Relaxed structures: Pnma Ni2Si(001) on P4/nmm SrHBr(001)

6 cells of Ni2Si(001) on 6 of SrHBr(001), with [1-10] along [110]; the film is strained by +2.4% and −4.6% in the plane and +1.4% along its normal. The learned potential PET-MAD placed the film on the substrate, for up to three pairs of terminations. DFT then relaxed up to 6 Å on each side of the interface, with the rest of the substrate held and the rest of the film rigid, and the same atoms of each slab alone.

The interface (36 Br, 36 H, 96 Ni, 48 Si and 36 Sr atoms), relaxed in r2SCAN+rVV10:
252
Lattice="4.2132 4.2132 0 -12.6396 12.6396 0 0 0 50.4" pbc="T T F"
Br -2.107 4.216 7.528
Br 2.106 4.216 7.528
Br -6.32 8.429 7.528
Br -2.107 8.429 7.528
Br -10.533 12.642 7.528
Br -6.32 12.642 7.528
Sr 0.001 2.108 8.804
Sr -4.212 6.322 8.804
Sr 0.001 6.322 8.804
Sr -8.425 10.535 8.804
Sr -4.212 10.535 8.804
Sr -8.425 14.748 8.804
H 0.002 0.003 10.141
H 2.102 2.108 10.14
H -4.211 4.216 10.141
H 0.002 4.216 10.141
H -2.112 6.321 10.14
H 2.102 6.321 10.14
H -8.424 8.429 10.141
H -4.211 8.429 10.141
H -6.325 10.534 10.14
H -2.112 10.534 10.14
H -8.425 12.642 10.141
H -6.325 14.748 10.14
Sr -2.113 4.215 11.491
Sr 2.1 4.215 11.491
Sr -6.326 8.429 11.491
Sr -2.113 8.429 11.491
Sr -10.54 12.642 11.491
Sr -6.326 12.642 11.491
Br 0 2.107 12.667
Br -4.213 6.32 12.667
Br 0 6.32 12.667
Br -8.426 10.533 12.667
Br -4.213 10.533 12.667
Br -8.426 14.746 12.667
Br -2.107 4.213 14.864
Br 2.107 4.213 14.864
Br -6.32 8.426 14.864
Br -2.107 8.426 14.864
Br -10.533 12.64 14.864
Br -6.32 12.64 14.864
Sr 0 2.107 16.026
Sr -4.213 6.32 16.026
Sr 0 6.32 16.026
Sr -8.426 10.533 16.026
Sr -4.213 10.533 16.026
Sr -8.426 14.746 16.026
H 0 0 17.387
H -2.107 2.107 17.387
H 2.107 2.107 17.387
H -4.213 4.213 17.387
H 0 4.213 17.387
H -6.32 6.32 17.387
H -2.107 6.32 17.387
H -8.426 8.426 17.387
H -4.213 8.426 17.387
H -10.533 10.533 17.387
H -6.32 10.533 17.387
H -8.426 12.64 17.387
Sr -2.107 4.213 18.748
Sr 2.107 4.213 18.748
Sr -6.32 8.426 18.748
Sr -2.107 8.426 18.748
Sr -10.533 12.64 18.748
Sr -6.32 12.64 18.748
Br 0 2.107 19.911
Br -4.213 6.32 19.911
Br 0 6.32 19.911
Br -8.426 10.533 19.911
Br -4.213 10.533 19.911
Br -8.426 14.746 19.911
Br -2.107 4.213 22.107
Br 2.107 4.213 22.107
Br -6.32 8.426 22.107
Br -2.107 8.426 22.107
Br -10.533 12.64 22.107
Br -6.32 12.64 22.107
Sr -4.22 6.325 23.208
Sr -0.002 6.298 23.241
Sr -4.222 10.56 23.226
Sr -0.002 2.085 23.259
Sr -8.434 10.565 23.267
Sr -8.432 14.757 23.298
H -6.319 6.338 24.507
H -2.118 6.307 24.522
H -4.218 8.441 24.509
H -0.007 8.415 24.525
H -8.433 8.463 24.547
H -6.317 10.574 24.547
H -0.005 4.169 24.605
H 2.099 6.285 24.598
H -10.54 10.569 24.627
H -8.439 12.678 24.629
H -0.011 0.016 24.67
H 2.072 2.098 24.678
Sr -2.129 8.445 25.8
Sr -6.312 8.458 25.832
Sr -2.153 4.207 25.863
Sr -6.29 12.662 25.942
Sr 2.068 4.197 26.007
Sr -10.521 12.637 26.049
Br -4.242 6.349 26.92
Br -4.161 10.565 26.941
Br -0.113 6.331 26.994
Br -8.327 10.537 27.058
Br -8.396 14.755 27.197
Br -0.192 2.129 27.271
Si 1.858 2.967 29.904
Si -4.518 9.181 29.932
Si -10.113 12.056 29.878
Si -5.227 12.71 29.892
Si -3.784 5.681 29.954
Si 1.095 6.423 29.957
Ni -0.71 2.526 30.093
Ni -8.337 15.881 30.145
Ni -1.39 6.023 30.199
Ni -6.964 8.829 30.213
Ni -2.072 9.523 30.228
Ni -7.651 12.362 30.194
Ni 0.613 4.502 31.016
Ni -4.995 7.276 31.044
Ni -0.101 7.998 31.047
Ni -5.692 10.806 31.03
Ni -11.276 13.671 30.99
Ni -6.369 14.345 31.008
Si -1.642 4.157 31.34
Si 3.324 4.891 31.333
Si -7.966 10.498 31.346
Si -8.643 14.028 31.343
Si -2.374 7.663 31.357
Si -3.064 11.184 31.354
Ni 2.448 2.95 32.123
Ni 1.746 6.417 32.147
Ni -3.885 9.227 32.144
Ni -9.49 12.071 32.106
Ni -4.583 12.753 32.112
Ni -3.18 5.702 32.17
Ni -0.008 2.574 32.635
Ni -7.725 15.927 32.648
Ni -0.711 6.078 32.685
Ni -6.329 8.882 32.691
Ni -1.419 9.583 32.705
Ni -7.026 12.409 32.674
Si 0.889 4.526 33.337
Si -5.443 10.852 33.337
Si -11.048 13.672 33.318
Si -6.136 14.373 33.324
Si -4.734 7.332 33.351
Si 0.187 8.031 33.355
Ni -1.736 4.108 33.683
Ni 3.18 4.825 33.68
Ni -2.454 7.62 33.693
Ni -8.072 10.441 33.684
Ni -3.166 11.138 33.691
Ni -8.766 13.959 33.682
Ni 1.843 2.881 34.593
Ni -3.782 5.686 34.611
Ni 1.145 6.386 34.605
Ni -4.492 9.201 34.601
Ni -10.104 12.016 34.585
Ni -5.192 12.716 34.59
Si -0.804 2.461 34.94
Si -7.843 12.296 34.945
Si -8.533 15.809 34.939
Si -1.523 5.968 34.95
Si -7.148 8.783 34.951
Si -2.236 9.482 34.956
Ni 0.776 0.914 35.62
Ni 0.074 4.426 35.62
Ni -5.543 7.234 35.62
Ni -0.628 7.936 35.62
Ni -6.246 10.745 35.62
Ni -6.948 14.256 35.62
Ni -2.383 4.073 36.216
Ni 2.533 4.775 36.216
Ni -3.085 7.584 36.216
Ni -8.703 10.393 36.216
Ni -3.787 11.095 36.216
Ni -9.405 13.904 36.216
Si 1.647 2.81 36.889
Si -3.971 5.619 36.889
Si 0.945 6.321 36.889
Si -4.673 9.13 36.889
Si -10.29 11.938 36.889
Si -5.375 12.64 36.889
Ni -0.625 2.535 37.25
Ni -1.327 6.046 37.25
Ni -6.945 8.855 37.25
Ni -2.029 9.557 37.25
Ni -7.647 12.366 37.25
Ni -8.349 15.877 37.25
Ni 0.659 4.461 38.123
Ni -4.959 7.27 38.123
Ni -0.043 7.972 38.123
Ni -5.661 10.781 38.123
Ni -11.279 13.59 38.123
Ni -6.363 14.292 38.123
Si -1.624 4.175 38.477
Si 3.292 4.877 38.477
Si -2.326 7.686 38.477
Si -7.944 10.495 38.477
Si -3.028 11.197 38.477
Si -8.646 14.006 38.477
Ni 2.397 2.914 39.169
Ni -3.22 5.723 39.169
Ni 1.695 6.425 39.169
Ni -3.922 9.234 39.169
Ni -9.54 12.043 39.169
Ni -4.625 12.745 39.169
Ni -0.057 2.569 39.73
Ni -0.76 6.08 39.73
Ni -6.377 8.889 39.73
Ni -1.462 9.591 39.73
Ni -7.08 12.4 39.73
Ni -7.782 15.911 39.73
Si 0.835 4.524 40.42
Si -4.783 7.333 40.42
Si 0.132 8.035 40.42
Si -5.485 10.844 40.42
Si -11.103 13.653 40.42
Si -6.187 14.355 40.42
Ni -1.814 4.118 40.736
Ni 3.102 4.821 40.736
Ni -2.516 7.629 40.736
Ni -8.134 10.438 40.736
Ni -3.218 11.14 40.736
Ni -8.836 13.949 40.736
Ni 1.772 2.871 41.665
Ni -3.846 5.68 41.665
Ni 1.07 6.382 41.665
Ni -4.548 9.191 41.665
Ni -10.165 11.999 41.665
Ni -5.25 12.702 41.665
Si -0.917 2.464 42.218
Si -1.619 5.975 42.218
Si -7.237 8.784 42.218
Si -2.321 9.486 42.218
Si -7.939 12.295 42.218
Si -8.641 15.806 42.218
Ni 0.723 0.919 42.562
Ni 0.021 4.43 42.562
Ni -5.596 7.239 42.562
Ni -0.681 7.941 42.562
Ni -6.299 10.75 42.562
Ni -7.001 14.261 42.562
Ni -2.483 4.052 43.029
Ni 2.432 4.755 43.029
Ni -3.185 7.563 43.029
Ni -8.803 10.372 43.029
Ni -3.887 11.074 43.029
Ni -9.505 13.883 43.029

The strained slab of Pnma Ni2Si(001) alone (96 Ni and 48 Si atoms), relaxed in r2SCAN+rVV10:
144
Lattice="4.2132 4.2132 0 -12.6396 12.6396 0 0 0 26.88" pbc="T T F"
Si 1.825 2.934 6.836
Si -3.793 5.743 6.836
Si 1.122 6.446 6.836
Si -4.495 9.255 6.836
Si -10.114 12.064 6.836
Si -5.198 12.765 6.836
Ni -0.654 2.558 7.15
Ni -1.356 6.069 7.151
Ni -6.974 8.878 7.151
Ni -2.058 9.58 7.15
Ni -7.676 12.389 7.151
Ni -8.378 15.9 7.15
Ni 0.62 4.534 7.968
Ni -4.998 7.343 7.968
Ni -0.084 8.045 7.968
Ni -5.701 10.854 7.968
Ni -11.319 13.663 7.968
Ni -6.403 14.364 7.968
Si -1.664 4.207 8.292
Si 3.25 4.909 8.291
Si -2.367 7.718 8.291
Si -7.984 10.527 8.291
Si -3.068 11.229 8.292
Si -8.686 14.038 8.291
Ni 2.414 2.958 9.079
Ni -3.203 5.766 9.079
Ni 1.712 6.469 9.079
Ni -3.906 9.278 9.079
Ni -9.523 12.087 9.079
Ni -4.608 12.789 9.079
Ni -0.031 2.605 9.629
Ni -0.733 6.116 9.629
Ni -6.35 8.925 9.629
Ni -1.435 9.627 9.629
Ni -7.053 12.436 9.629
Ni -7.755 15.947 9.629
Si 0.864 4.566 10.285
Si -4.753 7.375 10.285
Si 0.162 8.077 10.285
Si -5.456 10.886 10.285
Si -11.073 13.694 10.285
Si -6.158 14.397 10.285
Ni -1.773 4.153 10.635
Ni 3.143 4.855 10.635
Ni -2.475 7.664 10.635
Ni -8.093 10.473 10.635
Ni -3.177 11.175 10.635
Ni -8.795 13.984 10.635
Ni 1.812 2.916 11.547
Ni -3.806 5.724 11.547
Ni 1.11 6.426 11.547
Ni -4.508 9.235 11.547
Ni -10.125 12.044 11.547
Ni -5.21 12.746 11.547
Si -0.846 2.498 11.898
Si -1.548 6.009 11.899
Si -7.165 8.818 11.899
Si -2.25 9.52 11.898
Si -7.868 12.329 11.899
Si -8.57 15.84 11.898
Ni 0.75 0.95 12.571
Ni 0.048 4.461 12.571
Ni -5.569 7.27 12.571
Ni -0.654 7.972 12.571
Ni -6.271 10.781 12.571
Ni -6.974 14.292 12.571
Ni -2.409 4.109 13.167
Ni 2.507 4.811 13.167
Ni -3.111 7.62 13.167
Ni -8.729 10.429 13.167
Ni -3.813 11.131 13.167
Ni -9.431 13.94 13.167
Si 1.621 2.845 13.84
Si -3.996 5.654 13.84
Si 0.919 6.356 13.84
Si -4.699 9.165 13.84
Si -10.316 11.974 13.84
Si -5.401 12.676 13.84
Ni -0.651 2.571 14.201
Ni -1.353 6.082 14.201
Ni -6.971 8.891 14.201
Ni -2.055 9.593 14.201
Ni -7.673 12.402 14.201
Ni -8.375 15.913 14.201
Ni 0.633 4.497 15.073
Ni -4.985 7.306 15.073
Ni -0.069 8.008 15.073
Ni -5.687 10.817 15.073
Ni -11.305 13.626 15.073
Ni -6.389 14.328 15.073
Si -1.65 4.211 15.428
Si 3.266 4.913 15.428
Si -2.352 7.722 15.428
Si -7.969 10.53 15.428
Si -3.054 11.233 15.428
Si -8.672 14.041 15.428
Ni 2.372 2.95 16.12
Ni -3.246 5.759 16.12
Ni 1.669 6.461 16.12
Ni -3.948 9.27 16.12
Ni -9.566 12.079 16.12
Ni -4.65 12.781 16.12
Ni -0.083 2.605 16.681
Ni -0.785 6.116 16.681
Ni -6.403 8.925 16.681
Ni -1.488 9.627 16.681
Ni -7.105 12.435 16.681
Ni -7.808 15.947 16.681
Si 0.809 4.56 17.371
Si -4.809 7.369 17.371
Si 0.107 8.071 17.371
Si -5.511 10.88 17.371
Si -11.129 13.688 17.371
Si -6.213 14.391 17.371
Ni -1.84 4.154 17.687
Ni 3.076 4.856 17.687
Ni -2.542 7.665 17.687
Ni -8.16 10.474 17.687
Ni -3.244 11.176 17.687
Ni -8.862 13.985 17.687
Ni 1.746 2.907 18.616
Ni -3.872 5.715 18.616
Ni 1.044 6.418 18.616
Ni -4.574 9.226 18.616
Ni -10.191 12.035 18.616
Ni -5.276 12.738 18.616
Si -0.943 2.499 19.169
Si -1.645 6.01 19.169
Si -7.262 8.819 19.169
Si -2.347 9.521 19.169
Si -7.965 12.33 19.169
Si -8.667 15.841 19.169
Ni 0.698 0.955 19.513
Ni -0.005 4.466 19.513
Ni -5.622 7.275 19.513
Ni -0.707 7.977 19.513
Ni -6.324 10.786 19.513
Ni -7.027 14.296 19.513
Ni -2.509 4.088 19.98
Ni 2.406 4.79 19.98
Ni -3.211 7.599 19.98
Ni -8.829 10.408 19.98
Ni -3.913 11.11 19.98
Ni -9.531 13.919 19.98
